Relaxed surfaces of Sb3As8Si8 (P-3)

Miller indices refer to the conventional cell with roughly a = 7.3 Å, c = 21.1 Å. A slab's termination, or an adsorbate's site, needn't be the most stable one. Unless it was free, the lattice is the bulk crystal's, which may come from another functional.

A (0001) slab (16 As, 6 Sb and 16 Si atoms), relaxed in r2SCAN+D4 with the first 20 atoms held:
38
Lattice="7.2904 0 0 -3.6452 6.3137 0 0 0 32.0237" pbc="T T F"
As 0.007 2.103 11.669
As 3.645 2.105 11.675
As -1.828 5.256 11.669
As 1.82 5.269 11.669
As 1.825 1.045 15.107
As 5.473 1.058 15.107
As 0 4.209 15.101
As 3.638 4.211 15.107
Si 0.009 2.107 16.19
Si 3.645 2.105 16.188
Si -1.825 5.253 16.19
Si 1.816 5.267 16.19
Si 0.013 2.109 18.539
Si 3.645 2.105 18.536
Si -1.825 5.248 18.539
Si 1.812 5.27 18.539
As 1.83 1.039 19.619
As 5.476 1.066 19.619
As 0 4.209 19.636
As 3.63 4.209 19.619
As 0.003 2.105 7.153
As 3.645 2.105 7.15
As -1.824 5.259 7.153
As 1.821 5.264 7.153
Si 1.825 1.05 8.236
Si 5.469 1.056 8.236
Si 0 4.209 8.237
Si 3.642 4.208 8.236
Si 1.827 1.048 10.586
Si 5.47 1.058 10.586
Si 0 4.209 10.587
Si 3.639 4.208 10.586
Sb 1.209 2.115 23.317
Sb -2.418 4.21 23.317
Sb 1.21 6.303 23.317
Sb 2.426 0.009 24.892
Sb 6.07 2.097 24.892
Sb 2.439 4.208 24.892

A (0001) slab (16 As, 6 Sb and 16 Si atoms), relaxed in r2SCAN+D4:
38
Lattice="7.2904 0 0 -3.6452 6.3137 0 0 0 32.2705" pbc="T T F"
As 1.825 1.045 7.117
As 5.473 1.058 7.117
As 0 4.209 7.112
As 3.638 4.21 7.117
Si 0.008 2.107 8.2
Si 3.645 2.105 8.198
Si -1.825 5.253 8.2
Si 1.816 5.267 8.2
Si 0.012 2.109 10.55
Si 3.645 2.105 10.547
Si -1.825 5.248 10.55
Si 1.813 5.27 10.55
As 1.83 1.039 11.631
As 5.476 1.065 11.631
As 0 4.209 11.647
As 3.63 4.209 11.631
Sb 1.208 2.111 15.349
Sb -2.421 4.212 15.349
Sb 1.213 6.304 15.349
Sb 2.432 0.01 16.922
Sb 6.066 2.101 16.922
Sb 2.438 4.203 16.922
As 0.015 2.104 20.64
As 3.645 2.105 20.624
As -1.83 5.248 20.64
As 1.815 5.275 20.64
Si 1.833 1.044 21.721
Si 5.47 1.065 21.721
Si 0 4.209 21.724
Si 3.633 4.205 21.721
Si 1.829 1.046 24.07
Si 5.47 1.061 24.07
Si 0 4.209 24.073
Si 3.637 4.207 24.07
As 0.007 2.103 25.153
As 3.645 2.105 25.159
As -1.827 5.256 25.153
As 1.82 5.268 25.153
